Relaxed structures from a DFT study of these cases:
- a layer of atomic N on the Al-terminated θ-CuAl2(001) surface; 9.6 N atoms/nm²
- subsurface interstitial N under the Al-terminated θ-CuAl2(001) surface
- inward diffusion of N at the Al-terminated θ-CuAl2(001) surface
- outward diffusion of N at the Al-terminated θ-CuAl2(001) surface
- the transition state for diffusion of N into the Al-terminated θ-CuAl2(001) surface

They can include metastable forms, forms that only their symmetry keeps from distorting, and reference structures, such as a clean host or a free molecule. Many lattices were held, and may come from another functional. Learned potentials proposed many of the starting structures, and made any amorphous part.

A slab (48 Al, 20 Cu and 7 N atoms), relaxed in rev-vdW-DF2 with the first 24 atoms held:
75
Lattice="8.5418 0 0 0 8.5418 0 0 0 25.7" pbc="T T F"
Al 2.135 0.783 5.5
Al 5.054 2.135 5.5
Al 7.758 2.135 5.5
Al 2.135 3.488 5.5
Al 6.406 5.054 5.5
Al 0.783 6.406 5.5
Al 3.488 6.406 5.5
Al 6.406 7.758 5.5
Cu 0 0 6.717
Cu 4.271 0 6.717
Cu 0 4.271 6.717
Cu 4.271 4.271 6.717
Al 6.406 0.783 7.934
Al 0.783 2.135 7.934
Al 3.488 2.135 7.934
Al 6.406 3.488 7.934
Al 2.135 5.054 7.934
Al 5.054 6.406 7.934
Al 7.758 6.406 7.934
Al 2.135 7.758 7.934
Cu 0 0 9.15
Cu 4.271 0 9.15
Cu 0 4.271 9.15
Cu 4.271 4.271 9.15
Al 2.121 0.76 10.34
Al 5.051 2.134 10.332
Al 2.122 3.501 10.324
Al 6.415 5.052 10.345
Al 3.469 6.403 10.321
Al 7.779 2.132 10.356
Al 0.747 6.398 10.366
Al 6.406 7.769 10.356
Cu 4.262 4.269 11.522
Cu 8.533 4.25 11.596
Cu 4.25 8.519 11.564
Cu 8.536 8.526 11.588
Al 3.425 2.119 12.668
Al 2.112 5.068 12.748
Al 5.086 6.386 12.737
Al 6.394 0.79 12.769
Al 0.742 2.102 12.784
Al 6.402 3.49 12.766
Al 7.817 6.368 12.816
Al 2.106 7.734 12.811
Cu 4.258 4.3 13.91
Cu 4.208 8.517 13.971
Cu 0.021 4.239 14.099
Cu 0.012 8.506 14.062
Al 2.222 3.276 14.911
Al 6.353 7.598 14.935
Al 4.914 2.149 14.976
Al 7.707 2.056 15.083
Al 3.401 6.36 15.128
Al 6.423 4.821 15.204
Al 2.109 0.566 15.408
Al 0.638 6.364 15.35
Cu 4.223 4.299 16.367
Cu 0.327 3.855 16.492
Cu 4.409 8.369 16.452
Cu 8.059 8.468 16.519
Al 6.04 1.412 17.195
Al 5.582 6.436 17.203
N 2.693 0.526 17.284
Al 2.773 2.356 17.57
Al 1.63 7.871 18.145
N 1.122 3.048 18.238
N 3.779 3.826 18.355
N 8.467 0.002 18.563
Al 8.28 1.873 18.553
N 6.557 2.455 18.616
Al 5.67 4.04 18.578
Al 2.073 4.603 18.61
N 6.46 5.741 18.686
N 1.298 6.204 18.833
Al 8.024 6.678 18.79

A slab (48 Al, 20 Cu and 7 N atoms), relaxed in rev-vdW-DF2 with the first 24 atoms held:
75
Lattice="8.5418 0 0 0 8.5418 0 0 0 25.7" pbc="T T F"
Al 2.135 0.783 5.5
Al 5.054 2.135 5.5
Al 7.758 2.135 5.5
Al 2.135 3.488 5.5
Al 6.406 5.054 5.5
Al 0.783 6.406 5.5
Al 3.488 6.406 5.5
Al 6.406 7.758 5.5
Cu 0 0 6.717
Cu 4.271 0 6.717
Cu 0 4.271 6.717
Cu 4.271 4.271 6.717
Al 6.406 0.783 7.934
Al 0.783 2.135 7.934
Al 3.488 2.135 7.934
Al 6.406 3.488 7.934
Al 2.135 5.054 7.934
Al 5.054 6.406 7.934
Al 7.758 6.406 7.934
Al 2.135 7.758 7.934
Cu 0 0 9.15
Cu 4.271 0 9.15
Cu 0 4.271 9.15
Cu 4.271 4.271 9.15
Al 2.137 0.771 10.33
Al 7.76 2.143 10.338
Al 0.779 6.406 10.337
Al 3.509 6.388 10.341
Al 6.412 7.756 10.324
Al 5.038 2.133 10.351
Al 2.149 3.494 10.363
Al 6.412 5.04 10.366
Cu 0.008 0.003 11.533
Cu 4.286 8.515 11.539
Cu 0.022 4.269 11.574
Cu 4.302 4.263 11.603
Al 6.425 0.753 12.707
Al 0.811 2.133 12.747
Al 2.147 7.756 12.681
Al 3.48 2.125 12.774
Al 6.454 3.495 12.785
Al 2.201 5.037 12.782
Al 5.053 6.363 12.823
Al 7.742 6.403 12.757
Cu 0 8.538 13.938
Cu 4.258 8.478 13.919
Cu 0.062 4.31 14.002
Cu 4.325 4.235 14.079
Al 5.297 2.016 14.872
Al 1.097 6.496 14.878
Al 2.098 0.747 15.145
Al 6.37 7.651 15.115
Al 8.048 2.207 15.221
Al 2.243 3.495 15.234
Al 6.452 4.915 15.272
Al 3.75 6.114 15.743
Cu 4.192 0.094 16.245
Cu 8.346 0.019 16.361
Cu 0.179 4.595 16.383
Cu 4.61 3.657 16.561
Al 6.271 1.486 17.443
Al 1.827 7.161 17.502
N 3.43 6.148 17.752
Al 3.597 1.856 17.945
Al 6.633 4.293 18.041
Al 2.301 4.452 18.008
N 0.794 5.573 18.026
N 4.856 0.419 18.198
Al 4.964 7.071 18.298
N 0.521 8.371 18.313
N 7.414 2.621 18.389
Al 0.507 1.754 18.461
Al 8.05 6.782 18.533
N 2.1 2.665 18.619
N 6.413 6.054 18.736

A slab (48 Al, 20 Cu and 7 N atoms), relaxed in rev-vdW-DF2 with the first 24 atoms held:
75
Lattice="8.5418 0 0 0 8.5418 0 0 0 25.7" pbc="T T F"
Al 2.135 0.783 5.5
Al 5.054 2.135 5.5
Al 7.758 2.135 5.5
Al 2.135 3.488 5.5
Al 6.406 5.054 5.5
Al 0.783 6.406 5.5
Al 3.488 6.406 5.5
Al 6.406 7.758 5.5
Cu 0 0 6.717
Cu 4.271 0 6.717
Cu 0 4.271 6.717
Cu 4.271 4.271 6.717
Al 6.406 0.783 7.934
Al 0.783 2.135 7.934
Al 3.488 2.135 7.934
Al 6.406 3.488 7.934
Al 2.135 5.054 7.934
Al 5.054 6.406 7.934
Al 7.758 6.406 7.934
Al 2.135 7.758 7.934
Cu 0 0 9.15
Cu 4.271 0 9.15
Cu 0 4.271 9.15
Cu 4.271 4.271 9.15
Al 2.135 0.776 10.346
Al 5.049 2.135 10.34
Al 2.138 3.494 10.338
Al 0.752 6.401 10.345
Al 3.496 6.397 10.342
Al 6.407 7.763 10.333
Al 7.76 2.132 10.35
Al 6.408 5.037 10.351
Cu 0.003 4.26 11.568
Cu 4.278 4.253 11.56
Cu 4.282 8.535 11.557
Cu 8.53 8.528 11.562
Al 2.149 5.043 12.72
Al 2.128 7.733 12.702
Al 6.398 0.785 12.787
Al 0.757 2.121 12.771
Al 3.478 2.121 12.795
Al 6.408 3.462 12.762
Al 5.075 6.39 12.79
Al 7.74 6.386 12.777
Cu 4.281 0 13.97
Cu 4.272 4.245 13.992
Cu 0.01 4.295 14
Cu 8.491 8.498 13.973
Al 2.075 0.686 15.036
Al 3.176 6.328 14.962
Al 7.662 2.167 15.126
Al 2.042 3.432 15.081
Al 6.398 5.015 15.123
Al 4.987 2.201 15.266
Al 6.185 7.773 15.322
Al 0.468 6.505 15.384
Cu 8.349 0.257 16.369
Cu 3.871 4.426 16.429
Cu 3.829 8.271 16.365
Cu 8.475 4.14 16.479
N 4.768 2.36 17.248
Al 2.907 1.99 17.29
N 0.278 7 17.409
N 5.667 7.777 17.411
Al 1.728 5.492 17.632
Al 7.046 6.323 17.579
Al 6.147 1.015 17.699
Al 0.12 2.349 18.186
Al 4.475 6.466 18.24
Al 1.709 8.123 18.162
Al 5.961 3.53 18.261
N 1.649 1.396 18.5
N 5.839 5.296 18.567
N 2.735 6.686 18.674
N 6.992 2.152 18.869

A slab (48 Al, 20 Cu and 7 N atoms), relaxed in rev-vdW-DF2 with the first 24 atoms held:
75
Lattice="8.5418 0 0 0 8.5418 0 0 0 25.7" pbc="T T F"
Al 2.135 0.783 5.5
Al 5.054 2.135 5.5
Al 7.758 2.135 5.5
Al 2.135 3.488 5.5
Al 6.406 5.054 5.5
Al 0.783 6.406 5.5
Al 3.488 6.406 5.5
Al 6.406 7.758 5.5
Cu 0 0 6.717
Cu 4.271 0 6.717
Cu 0 4.271 6.717
Cu 4.271 4.271 6.717
Al 6.406 0.783 7.934
Al 0.783 2.135 7.934
Al 3.488 2.135 7.934
Al 6.406 3.488 7.934
Al 2.135 5.054 7.934
Al 5.054 6.406 7.934
Al 7.758 6.406 7.934
Al 2.135 7.758 7.934
Cu 0 0 9.15
Cu 4.271 0 9.15
Cu 0 4.271 9.15
Cu 4.271 4.271 9.15
Al 2.124 0.771 10.326
Al 7.749 2.137 10.328
Al 2.134 3.491 10.337
Al 6.388 7.768 10.334
Al 5.03 2.113 10.365
Al 6.414 5.04 10.353
Al 0.738 6.406 10.353
Al 3.485 6.4 10.351
Cu 8.499 0.009 11.547
Cu 4.286 4.267 11.547
Cu 0.013 4.255 11.577
Cu 4.251 8.513 11.603
Al 3.435 2.125 12.726
Al 2.178 5.077 12.722
Al 7.729 6.405 12.731
Al 2.094 7.765 12.692
Al 6.34 0.693 12.811
Al 0.711 2.123 12.76
Al 6.451 3.426 12.762
Al 5.076 6.41 12.786
Cu 4.38 4.244 13.947
Cu 0.006 4.31 14.01
Cu 8.42 8.515 13.98
Cu 4.184 8.495 14.124
Al 2.032 1.033 14.929
Al 5.166 2.11 14.896
Al 1.071 6.467 14.914
Al 2.26 3.651 15.102
Al 8.004 2.17 15.287
Al 6.524 5.203 15.263
Al 4.05 6.19 15.318
Al 6.238 8.074 15.601
Cu 2.685 7.771 16.321
Cu 0.195 4.551 16.37
Cu 0.227 8.423 16.361
Cu 4.418 3.881 16.469
Al 6.129 1.957 17.383
N 5.829 0.111 17.498
Al 2.533 3.534 17.908
Al 4.567 7.275 17.977
Al 1.375 6.496 18.124
N 1.053 4.734 18.213
Al 5.897 4.55 18.261
N 0.195 7.898 18.445
N 2.856 7.602 18.454
Al 7.008 7.571 18.458
Al 1.668 0.471 18.559
N 6.868 3.049 18.697
Al 0.118 3.222 18.762
N 5.853 6.247 18.843
N 1.641 2.212 18.851

A slab (48 Al, 20 Cu and 7 N atoms), relaxed in rev-vdW-DF2 with the first 24 atoms held:
75
Lattice="8.5418 0 0 0 8.5418 0 0 0 25.7" pbc="T T F"
Al 2.135 0.783 5.5
Al 5.054 2.135 5.5
Al 7.758 2.135 5.5
Al 2.135 3.488 5.5
Al 6.406 5.054 5.5
Al 0.783 6.406 5.5
Al 3.488 6.406 5.5
Al 6.406 7.758 5.5
Cu 0 0 6.717
Cu 4.271 0 6.717
Cu 0 4.271 6.717
Cu 4.271 4.271 6.717
Al 6.406 0.783 7.934
Al 0.783 2.135 7.934
Al 3.488 2.135 7.934
Al 6.406 3.488 7.934
Al 2.135 5.054 7.934
Al 5.054 6.406 7.934
Al 7.758 6.406 7.934
Al 2.135 7.758 7.934
Cu 0 0 9.15
Cu 4.271 0 9.15
Cu 0 4.271 9.15
Cu 4.271 4.271 9.15
Al 2.142 0.772 10.34
Al 5.038 2.127 10.342
Al 7.768 2.145 10.341
Al 2.135 3.5 10.336
Al 6.418 5.037 10.346
Al 0.785 6.399 10.33
Al 6.409 7.757 10.331
Al 3.511 6.401 10.361
Cu 0.009 0.002 11.534
Cu 0.019 4.264 11.585
Cu 4.283 4.262 11.568
Cu 4.293 8.523 11.573
Al 6.424 0.806 12.722
Al 6.445 3.504 12.742
Al 7.742 6.396 12.722
Al 2.16 7.755 12.746
Al 0.798 2.138 12.783
Al 3.486 2.109 12.76
Al 2.15 5.042 12.754
Al 5.066 6.393 12.81
Cu 8.535 0.024 13.93
Cu 4.299 4.264 13.988
Cu 4.303 8.508 14.008
Cu 0.032 4.281 14.071
Al 5.274 2.101 14.933
Al 0.887 6.492 14.921
Al 2.237 3.404 15.072
Al 6.463 4.961 15.15
Al 6.454 7.726 15.079
Al 2.182 0.723 15.173
Al 3.545 6.378 15.218
Al 8.08 2.16 15.282
Cu 4.408 4.018 16.379
Cu 8.535 8.429 16.369
Cu 4.364 0.139 16.532
Cu 0.488 4.539 16.472
N 3.777 6.727 17.104
Al 6.416 1.182 17.208
Al 5.562 6.357 17.353
Al 2.002 7.007 17.539
Al 3.561 1.796 18.014
N 1.283 5.375 18.224
N 4.288 3.56 18.335
N 0.531 8.031 18.339
Al 0.327 1.402 18.493
N 7.177 2.236 18.535
Al 2.427 3.987 18.485
Al 6.154 3.783 18.554
N 6.642 5.585 18.633
Al 8.29 6.329 18.608
N 1.91 2.25 18.686

A slab (48 Al, 20 Cu and 7 N atoms), relaxed in rev-vdW-DF2 with the first 24 atoms held:
75
Lattice="8.5418 0 0 0 8.5418 0 0 0 25.7" pbc="T T F"
Al 2.135 0.783 5.5
Al 5.054 2.135 5.5
Al 7.758 2.135 5.5
Al 2.135 3.488 5.5
Al 6.406 5.054 5.5
Al 0.783 6.406 5.5
Al 3.488 6.406 5.5
Al 6.406 7.758 5.5
Cu 0 0 6.717
Cu 4.271 0 6.717
Cu 0 4.271 6.717
Cu 4.271 4.271 6.717
Al 6.406 0.783 7.934
Al 0.783 2.135 7.934
Al 3.488 2.135 7.934
Al 6.406 3.488 7.934
Al 2.135 5.054 7.934
Al 5.054 6.406 7.934
Al 7.758 6.406 7.934
Al 2.135 7.758 7.934
Cu 0 0 9.15
Cu 4.271 0 9.15
Cu 0 4.271 9.15
Cu 4.271 4.271 9.15
Al 7.744 2.134 10.308
Al 2.137 3.495 10.34
Al 0.777 6.399 10.335
Al 2.149 0.764 10.358
Al 5.03 2.135 10.38
Al 6.393 5.03 10.362
Al 3.516 6.406 10.359
Al 6.394 7.758 10.368
Cu -0.001 0.002 11.533
Cu 8.537 4.242 11.539
Cu 4.252 4.267 11.587
Cu 4.274 8.536 11.603
Al 0.807 2.112 12.683
Al 7.763 6.385 12.677
Al 2.139 7.725 12.742
Al 6.389 0.753 12.779
Al 3.509 2.12 12.802
Al 6.371 3.508 12.758
Al 2.114 5.064 12.755
Al 5.108 6.408 12.763
Cu 8.521 0.004 13.926
Cu 8.515 4.198 13.94
Cu 4.26 4.367 14.051
Cu 4.3 8.491 14.083
Al 7.536 2.104 14.998
Al 2.101 3.289 14.974
Al 2.14 0.558 15.125
Al 0.435 6.367 15.124
Al 3.3 6.397 15.112
Al 4.847 2.205 15.212
Al 6.366 4.842 15.345
Al 6.34 7.869 15.349
N 7.24 6.375 16.074
Cu 8.496 0.207 16.328
Cu 0.105 3.952 16.31
Cu 3.858 4.173 16.522
Cu 4.181 8.267 16.707
Al 6.129 1.257 17.4
Al 3.056 1.775 17.402
Al 2.04 7.059 17.544
Al 7.703 6.366 17.946
N 0.122 4.732 18.135
Al 4.644 6.162 18.077
N 2.95 5.456 18.184
N 0.397 7.883 18.167
Al 1.777 4.061 18.425
Al 0.282 1.215 18.623
N 7.153 2.066 18.71
N 1.815 2.237 18.677
Al 7.081 3.911 18.653
N 6.188 5.533 18.75

A slab (48 Al, 20 Cu and 7 N atoms), relaxed in rev-vdW-DF2 with the first 24 atoms held:
75
Lattice="8.5418 0 0 0 8.5418 0 0 0 25.7" pbc="T T F"
Al 2.135 0.783 5.5
Al 5.054 2.135 5.5
Al 7.758 2.135 5.5
Al 2.135 3.488 5.5
Al 6.406 5.054 5.5
Al 0.783 6.406 5.5
Al 3.488 6.406 5.5
Al 6.406 7.758 5.5
Cu 0 0 6.717
Cu 4.271 0 6.717
Cu 0 4.271 6.717
Cu 4.271 4.271 6.717
Al 6.406 0.783 7.934
Al 0.783 2.135 7.934
Al 3.488 2.135 7.934
Al 6.406 3.488 7.934
Al 2.135 5.054 7.934
Al 5.054 6.406 7.934
Al 7.758 6.406 7.934
Al 2.135 7.758 7.934
Cu 0 0 9.15
Cu 4.271 0 9.15
Cu 0 4.271 9.15
Cu 4.271 4.271 9.15
Al 7.757 2.129 10.317
Al 2.126 3.477 10.313
Al 6.394 5.033 10.341
Al 0.752 6.404 10.338
Al 2.133 0.749 10.359
Al 5.03 2.125 10.385
Al 3.485 6.403 10.35
Al 6.4 7.777 10.354
Cu 8.526 4.251 11.534
Cu 4.241 4.254 11.565
Cu 4.268 8.525 11.607
Cu 8.525 8.539 11.553
Al 0.753 2.113 12.737
Al 6.374 3.457 12.748
Al 2.113 5.053 12.721
Al 7.721 6.392 12.719
Al 6.398 0.769 12.826
Al 3.459 2.108 12.817
Al 5.059 6.388 12.776
Al 2.13 7.758 12.766
Cu 8.501 4.257 13.928
Cu 4.232 4.244 13.987
Cu 8.516 8.513 13.971
Cu 4.286 0.004 14.066
Al 2.041 3.366 15.023
Al 0.803 6.398 14.989
Al 7.763 2.105 15.124
Al 6.344 5.046 15.124
Al 3.523 6.345 15.073
Al 2.114 0.64 15.17
Al 5.02 2.195 15.158
Al 6.323 7.754 15.31
Cu 0.017 4.369 16.276
Cu 8.417 8.405 16.385
Cu 3.965 4.274 16.46
Cu 4.191 8.161 16.617
N 4.758 2.468 17.051
Al 6.196 1.331 17.46
Al 3.178 1.621 17.523
Al 2.139 7.068 17.531
Al 4.753 6.178 17.985
N 3.05 5.468 18.149
N 0.216 4.778 18.212
Al 7.904 6.434 18.276
N 0.552 7.902 18.306
Al 1.874 4.073 18.376
Al 0.4 1.253 18.608
Al 7.138 3.928 18.566
N 7.297 2.089 18.72
N 1.928 2.264 18.66
N 6.298 5.61 18.721

A slab (48 Al, 20 Cu and 7 N atoms), relaxed in rev-vdW-DF2 with the first 24 atoms held:
75
Lattice="8.5418 0 0 0 8.5418 0 0 0 25.7" pbc="T T F"
Al 2.135 0.783 5.5
Al 5.054 2.135 5.5
Al 7.758 2.135 5.5
Al 2.135 3.488 5.5
Al 6.406 5.054 5.5
Al 0.783 6.406 5.5
Al 3.488 6.406 5.5
Al 6.406 7.758 5.5
Cu 0 0 6.717
Cu 4.271 0 6.717
Cu 0 4.271 6.717
Cu 4.271 4.271 6.717
Al 6.406 0.783 7.934
Al 0.783 2.135 7.934
Al 3.488 2.135 7.934
Al 6.406 3.488 7.934
Al 2.135 5.054 7.934
Al 5.054 6.406 7.934
Al 7.758 6.406 7.934
Al 2.135 7.758 7.934
Cu 0 0 9.15
Cu 4.271 0 9.15
Cu 0 4.271 9.15
Cu 4.271 4.271 9.15
Al 7.753 2.126 10.313
Al 2.133 3.484 10.315
Al 6.396 5.044 10.336
Al 0.769 6.404 10.323
Al 2.141 0.753 10.361
Al 5.02 2.127 10.382
Al 3.495 6.406 10.362
Al 6.399 7.788 10.363
Cu 8.536 4.251 11.512
Cu 4.255 4.257 11.583
Cu 0.007 8.539 11.555
Cu 4.266 8.536 11.618
Al 0.78 2.117 12.711
Al 6.386 3.448 12.732
Al 2.128 5.056 12.71
Al 7.713 6.389 12.68
Al 6.411 0.763 12.808
Al 3.49 2.122 12.849
Al 5.052 6.414 12.799
Al 2.16 7.769 12.799
Cu 8.518 4.243 13.894
Cu 4.25 4.275 14.019
Cu 0.004 8.52 13.966
Cu 4.294 0.053 14.099
Al 0.833 6.351 14.898
Al 2.019 3.326 14.99
Al 7.743 2.082 15.107
Al 6.386 5.074 15.067
Al 3.544 6.386 15.152
Al 6.332 7.771 15.243
Al 2.156 0.612 15.297
Al 5.067 2.274 15.267
Cu 8.441 4.272 16.273
Cu 8.452 8.313 16.347
Cu 3.809 4.252 16.453
Cu 4.189 8.191 16.667
N 4.945 2.657 17.269
Al 6.129 1.051 17.471
Al 1.749 6.537 17.565
Al 3.349 1.666 17.654
N 0.472 5.062 17.968
Al 4.692 6.212 17.975
Al 6.47 3.639 18.064
N 3.117 5.317 18.173
N 0.412 7.829 18.284
Al 1.857 3.992 18.425
Al 7.774 6.324 18.351
Al 0.403 1.185 18.542
N 7.314 2.018 18.518
N 6.213 5.433 18.588
N 1.935 2.198 18.678

A slab (48 Al, 20 Cu and 7 N atoms), relaxed in rev-vdW-DF2 with the first 24 atoms held:
75
Lattice="8.5418 0 0 0 8.5418 0 0 0 25.7" pbc="T T F"
Al 2.135 0.783 5.5
Al 5.054 2.135 5.5
Al 7.758 2.135 5.5
Al 2.135 3.488 5.5
Al 6.406 5.054 5.5
Al 0.783 6.406 5.5
Al 3.488 6.406 5.5
Al 6.406 7.758 5.5
Cu 0 0 6.717
Cu 4.271 0 6.717
Cu 0 4.271 6.717
Cu 4.271 4.271 6.717
Al 6.406 0.783 7.934
Al 0.783 2.135 7.934
Al 3.488 2.135 7.934
Al 6.406 3.488 7.934
Al 2.135 5.054 7.934
Al 5.054 6.406 7.934
Al 7.758 6.406 7.934
Al 2.135 7.758 7.934
Cu 0 0 9.15
Cu 4.271 0 9.15
Cu 0 4.271 9.15
Cu 4.271 4.271 9.15
Al 7.761 2.133 10.338
Al 2.132 3.487 10.327
Al 6.408 5.045 10.348
Al 0.756 6.403 10.335
Al 3.499 6.407 10.347
Al 6.408 7.768 10.349
Al 2.139 0.757 10.352
Al 5.041 2.134 10.354
Cu 0 4.254 11.574
Cu 4.273 4.273 11.564
Cu 0.002 8.538 11.553
Cu 4.288 8.535 11.572
Al 0.769 2.115 12.744
Al 2.144 5.05 12.74
Al 7.752 6.402 12.728
Al 2.164 7.743 12.741
Al 6.419 0.796 12.779
Al 3.469 2.123 12.762
Al 6.406 3.511 12.803
Al 5.112 6.401 12.78
Cu 4.285 4.289 13.982
Cu 8.523 4.268 14.002
Cu 4.311 8.536 14.004
Cu 8.514 8.53 13.978
Al 0.93 6.455 14.942
Al 5.114 2.102 15.021
Al 2.145 3.333 15.036
Al 2.148 0.598 15.14
Al 7.843 2.123 15.144
Al 3.616 6.409 15.189
Al 6.392 7.639 15.244
Al 6.355 4.929 15.404
Cu 0.303 4.513 16.301
Cu 4.034 3.925 16.423
Cu 8.496 8.411 16.417
Cu 4.337 8.456 16.587
N 5.773 4.476 17.123
Al 6.334 1.315 17.348
Al 3.173 1.853 17.412
Al 2.379 7.32 17.751
N 0.303 4.95 18.181
Al 5.022 5.842 18.225
N 0.689 8.084 18.349
Al 7.124 4.143 18.443
Al 1.999 4.287 18.41
N 3.165 5.741 18.392
Al 0.462 1.444 18.612
N 7.345 2.253 18.568
N 1.995 2.448 18.674
Al 8.102 6.601 18.653
N 6.536 5.915 19.229

A slab (48 Al, 20 Cu and 7 N atoms), relaxed in rev-vdW-DF2 with the first 24 atoms held:
75
Lattice="8.5418 0 0 0 8.5418 0 0 0 25.7" pbc="T T F"
Al 2.135 0.783 5.5
Al 5.054 2.135 5.5
Al 7.758 2.135 5.5
Al 2.135 3.488 5.5
Al 6.406 5.054 5.5
Al 0.783 6.406 5.5
Al 3.488 6.406 5.5
Al 6.406 7.758 5.5
Cu 0 0 6.717
Cu 4.271 0 6.717
Cu 0 4.271 6.717
Cu 4.271 4.271 6.717
Al 6.406 0.783 7.934
Al 0.783 2.135 7.934
Al 3.488 2.135 7.934
Al 6.406 3.488 7.934
Al 2.135 5.054 7.934
Al 5.054 6.406 7.934
Al 7.758 6.406 7.934
Al 2.135 7.758 7.934
Cu 0 0 9.15
Cu 4.271 0 9.15
Cu 0 4.271 9.15
Cu 4.271 4.271 9.15
Al 2.146 0.76 10.346
Al 7.746 2.128 10.324
Al 2.141 3.488 10.314
Al 0.77 6.397 10.327
Al 5.05 2.133 10.376
Al 6.4 5.03 10.352
Al 3.504 6.407 10.36
Al 6.403 7.765 10.365
Cu 8.536 4.25 11.544
Cu 0.009 8.521 11.545
Cu 4.279 4.26 11.59
Cu 4.283 8.534 11.604
Al 0.811 2.101 12.586
Al 2.143 5.033 12.73
Al 5.085 6.393 12.746
Al 7.725 6.38 12.683
Al 2.171 7.731 12.747
Al 6.416 0.808 12.789
Al 3.573 2.107 12.773
Al 6.391 3.509 12.8
Cu 8.482 4.231 13.957
Cu 8.512 8.508 13.951
Cu 4.356 0.029 14.089
Cu 4.279 4.244 14.065
Al 2.039 2.979 14.803
Al 0.821 6.355 14.92
Al 7.863 2.073 15.073
Al 3.607 6.366 15.054
Al 6.38 7.471 15.12
Al 2.125 0.314 15.253
Al 4.793 2.179 15.389
Al 6.325 4.598 15.67
Cu 0.613 4.327 16.239
N 6.471 2.617 16.259
Cu 8.374 8.209 16.347
Cu 3.397 4.097 16.432
Cu 4.279 8.182 16.682
Al 6.333 0.91 17.363
Al 3.096 1.608 17.436
Al 2.138 6.878 17.514
N 6.287 5.105 17.672
Al 4.676 5.98 17.72
Al 7.947 6.078 17.859
Al 7.196 3.393 18.032
N 0.202 4.432 18.205
N 3.025 5.269 18.189
N 0.522 7.582 18.271
Al 1.872 3.823 18.541
Al 0.426 0.904 18.704
N 7.313 1.676 18.726
N 1.924 1.992 18.782

A slab (48 Al, 20 Cu and 7 N atoms), relaxed in rev-vdW-DF2 with the first 24 atoms held:
75
Lattice="8.5418 0 0 0 8.5418 0 0 0 25.7" pbc="T T F"
Al 2.135 0.783 5.5
Al 5.054 2.135 5.5
Al 7.758 2.135 5.5
Al 2.135 3.488 5.5
Al 6.406 5.054 5.5
Al 0.783 6.406 5.5
Al 3.488 6.406 5.5
Al 6.406 7.758 5.5
Cu 0 0 6.717
Cu 4.271 0 6.717
Cu 0 4.271 6.717
Cu 4.271 4.271 6.717
Al 6.406 0.783 7.934
Al 0.783 2.135 7.934
Al 3.488 2.135 7.934
Al 6.406 3.488 7.934
Al 2.135 5.054 7.934
Al 5.054 6.406 7.934
Al 7.758 6.406 7.934
Al 2.135 7.758 7.934
Cu 0 0 9.15
Cu 4.271 0 9.15
Cu 0 4.271 9.15
Cu 4.271 4.271 9.15
Al 2.137 0.789 10.345
Al 7.742 2.136 10.315
Al 2.13 3.473 10.319
Al 0.751 6.408 10.342
Al 5.026 2.134 10.361
Al 6.402 5.046 10.356
Al 3.495 6.412 10.367
Al 6.401 7.794 10.375
Cu 0.012 0.025 11.556
Cu 4.256 0.012 11.599
Cu 0.004 4.251 11.563
Cu 4.249 4.264 11.575
Al 0.588 2.138 12.749
Al 2.132 5.11 12.689
Al 7.735 6.419 12.695
Al 2.155 7.726 12.726
Al 6.409 0.828 12.793
Al 3.641 2.133 12.813
Al 6.375 3.519 12.803
Al 5.103 6.428 12.772
N 2.088 2.067 13.863
Cu 4.275 4.35 14.004
Cu 8.443 4.356 13.974
Cu 8.438 8.502 13.972
Cu 4.409 0.003 14.07
Al 0.915 6.468 14.97
Al 2.142 0.623 15.129
Al 2.079 3.528 15.071
Al 3.646 6.443 15.146
Al 5.068 2.225 15.215
Al 7.744 2.177 15.243
Al 6.397 7.611 15.315
Al 6.301 4.886 15.415
Cu 0.114 4.428 16.299
Cu 8.473 8.486 16.363
Cu 3.984 4.166 16.492
Cu 4.256 8.404 16.629
Al 6.265 1.228 17.404
Al 3.239 1.873 17.437
Al 2.198 7.157 17.534
Al 4.828 6.227 17.888
N 3.119 5.559 18.124
N 0.287 4.892 18.228
Al 7.977 6.546 18.322
N 0.625 8.003 18.303
Al 1.941 4.166 18.376
Al 0.453 1.366 18.547
Al 7.174 4.04 18.451
N 7.31 2.188 18.599
N 1.987 2.358 18.683
N 6.358 5.739 18.714

A slab (48 Al, 20 Cu and 7 N atoms), relaxed in rev-vdW-DF2 with the first 24 atoms held:
75
Lattice="8.5418 0 0 0 8.5418 0 0 0 25.7" pbc="T T F"
Al 2.135 0.783 5.5
Al 5.054 2.135 5.5
Al 7.758 2.135 5.5
Al 2.135 3.488 5.5
Al 6.406 5.054 5.5
Al 0.783 6.406 5.5
Al 3.488 6.406 5.5
Al 6.406 7.758 5.5
Cu 0 0 6.717
Cu 4.271 0 6.717
Cu 0 4.271 6.717
Cu 4.271 4.271 6.717
Al 6.406 0.783 7.934
Al 0.783 2.135 7.934
Al 3.488 2.135 7.934
Al 6.406 3.488 7.934
Al 2.135 5.054 7.934
Al 5.054 6.406 7.934
Al 7.758 6.406 7.934
Al 2.135 7.758 7.934
Cu 0 0 9.15
Cu 4.271 0 9.15
Cu 0 4.271 9.15
Cu 4.271 4.271 9.15
Al 2.146 0.81 10.336
Al 7.755 2.126 10.334
Al 2.128 3.51 10.297
Al 6.402 5.05 10.339
Al 5.012 2.12 10.368
Al 0.753 6.394 10.353
Al 3.485 6.4 10.371
Al 6.407 7.796 10.388
Cu 0.062 0.004 11.584
Cu 4.295 4.274 11.575
Cu 8.494 4.257 11.569
Cu 4.23 8.511 11.621
Al 6.382 3.321 12.712
Al 7.769 6.411 12.712
Al 0.573 2.114 12.804
Al 2.125 4.72 12.842
Al 5.096 6.389 12.771
Al 2.167 7.597 12.797
Al 6.428 0.644 12.879
Al 3.691 2.081 12.853
N 2.133 2.876 13.552
Cu 4.499 4.267 14.046
Cu 8.219 4.293 14.043
Cu 0.055 8.455 14.047
Cu 4.315 8.476 14.135
Al 0.928 6.256 14.998
Al 3.7 6.271 15.217
Al 7.788 2.019 15.321
Al 5.092 2.082 15.264
Al 6.399 7.491 15.255
Al 2.194 0.205 15.409
Al 1.962 3.018 15.407
Al 6.295 4.749 15.682
Cu 0.125 4.306 16.374
Cu 3.956 4.007 16.519
Cu 8.408 8.188 16.478
Cu 4.353 8.161 16.792
Al 6.304 1.034 17.458
Al 3.283 1.657 17.516
Al 2.216 6.989 17.677
Al 4.838 6.018 18.034
N 3.115 5.384 18.236
N 0.296 4.699 18.345
N 0.614 7.81 18.417
Al 7.186 3.839 18.52
Al 1.948 3.977 18.464
Al 7.99 6.336 18.513
Al 0.464 1.173 18.648
N 7.327 1.99 18.672
N 2.008 2.161 18.74
N 6.367 5.527 18.86
